Relaxed structures: Pm-3m NbO(100) on P63/mmc Hf(10-11)

3 cells of NbO(100) on 3 of Hf(10-11), with [011] along [2-1-1-3]; the film is strained by +4.3% and −1.3% in the plane and −0.5% along its normal. The learned potential PET-MAD placed the film on the substrate, for up to three pairs of terminations. DFT then relaxed up to 6 Å on each side of the interface, with the rest of the substrate held and the rest of the film rigid, and the same atoms of each slab alone.

The interface (30 Hf, 27 Nb and 27 O atoms), relaxed in r2SCAN+rVV10:
84
Lattice="1.5914 5.7287 0 -9.5482 0 0 0 0 35.84" pbc="T T F"
Hf -6.365 1.159 6.599
Hf -3.182 1.159 6.599
Hf 0.001 1.159 6.599
Hf -6.37 4.307 6.967
Hf -3.187 4.307 6.967
Hf -0.004 4.307 6.967
Hf -7.954 2.428 8.851
Hf -4.772 2.428 8.851
Hf -1.589 2.428 8.851
Hf -7.96 5.523 9.324
Hf -4.777 5.523 9.324
Hf -1.594 5.523 9.324
Hf -6.365 3.735 11.338
Hf -3.183 3.735 11.338
Hf 0 3.735 11.338
Hf -7.957 1.092 11.74
Hf -4.774 1.092 11.74
Hf -1.591 1.092 11.74
Hf -1.66 4.992 13.733
Hf -4.85 4.981 13.829
Hf -7.994 5.137 13.811
Hf -3.149 2.32 14.02
Hf 0.121 2.499 14.133
Hf -6.301 2.304 14.16
Hf -4.918 0.298 16.48
Hf -7.954 0.918 16.471
Hf -4.248 3.196 16.604
Hf -7.227 3.82 16.61
Hf -0.596 4.646 16.575
Hf -1.435 1.799 16.655
Nb -3.211 1.032 18.719
Nb -6.119 2.003 18.73
Nb 0.492 2.857 18.73
Nb -0.288 0.004 18.752
Nb -2.4 3.894 18.806
Nb -5.301 4.881 18.753
O -7.973 0.999 18.858
O -4.258 2.964 18.907
O -0.551 4.809 18.904
Nb -1.344 1.946 20.838
Nb -7.184 3.876 20.833
O -0.293 0.049 20.889
Nb -5.062 0.094 20.851
O -3.199 1.009 20.895
O -6.114 1.984 20.875
O 0.519 2.901 20.878
O -2.406 3.881 20.908
O -5.326 4.845 20.887
O -7.977 1.017 22.922
O -4.265 2.93 22.924
O -0.549 4.835 22.926
Nb -0.275 0.041 22.969
Nb -3.208 1.017 22.963
Nb -6.114 1.964 22.965
Nb 0.507 2.924 22.953
Nb -2.399 3.869 22.969
Nb -5.325 4.842 22.954
Nb -5.067 0.073 24.984
O -0.293 0.068 25.049
O -6.128 1.978 25.049
Nb -1.354 1.983 24.984
Nb -7.189 3.892 24.984
O -2.415 3.887 25.049
O -3.194 0.996 25.053
O 0.519 2.906 25.053
O -5.316 4.815 25.053
O -7.969 1.011 27.078
O -4.256 2.92 27.078
O -0.543 4.83 27.078
Nb -0.246 0.005 27.239
Nb -3.211 1.015 27.222
Nb -6.081 1.914 27.239
Nb 0.502 2.925 27.222
Nb -2.368 3.824 27.239
Nb -5.333 4.834 27.222
Nb -5.06 0.073 29.117
Nb -1.347 1.982 29.117
Nb -7.182 3.892 29.117
O -0.27 0.042 29.231
O -6.105 1.952 29.231
O -2.392 3.861 29.231
O -3.196 0.998 29.253
O 0.517 2.908 29.253
O -5.318 4.817 29.253

The strained slab of Pm-3m NbO(100) alone (27 Nb and 27 O atoms), relaxed in r2SCAN+rVV10:
54
Lattice="1.5914 5.7287 0 -9.5482 0 0 0 0 24" pbc="T T F"
O -7.958 0.977 6.694
O -4.241 2.884 6.695
O -0.53 4.795 6.693
Nb -3.188 0.973 7.011
Nb 0.545 2.887 7.01
Nb -5.303 4.793 7.006
Nb -0.269 0.024 7.081
Nb -6.1 1.928 7.077
Nb -2.386 3.837 7.081
Nb -5.039 0.023 8.974
Nb -1.326 1.936 8.972
Nb -7.162 3.849 8.973
O -0.267 0.025 9.081
O -3.177 0.971 9.062
O -6.1 1.934 9.078
O 0.534 2.882 9.061
O -2.388 3.841 9.08
O -5.299 4.788 9.061
O -7.956 0.98 11.117
O -4.243 2.889 11.114
O -0.53 4.8 11.112
Nb -0.256 0.01 11.214
Nb -3.19 0.976 11.174
Nb -6.089 1.914 11.213
Nb 0.528 2.89 11.173
Nb -2.381 3.832 11.213
Nb -5.306 4.798 11.173
Nb -5.046 0.033 13.197
Nb -1.333 1.943 13.197
Nb -7.168 3.852 13.197
O -0.273 0.028 13.262
O -3.174 0.956 13.266
O -6.107 1.938 13.262
O 0.54 2.866 13.266
O -2.394 3.847 13.262
O -5.295 4.775 13.266
O -7.949 0.971 15.291
O -4.235 2.88 15.291
O -0.522 4.79 15.291
Nb -3.19 0.975 15.435
Nb 0.523 2.885 15.435
Nb -5.312 4.794 15.435
Nb -6.06 1.874 15.452
Nb -2.347 3.784 15.452
Nb 1.366 5.693 15.452
Nb -5.039 0.033 17.33
Nb -1.326 1.942 17.33
Nb -7.161 3.852 17.33
O -0.249 0.002 17.444
O -6.084 1.912 17.444
O -2.371 3.821 17.444
O -3.175 0.958 17.465
O 0.538 2.867 17.465
O -5.297 4.777 17.465
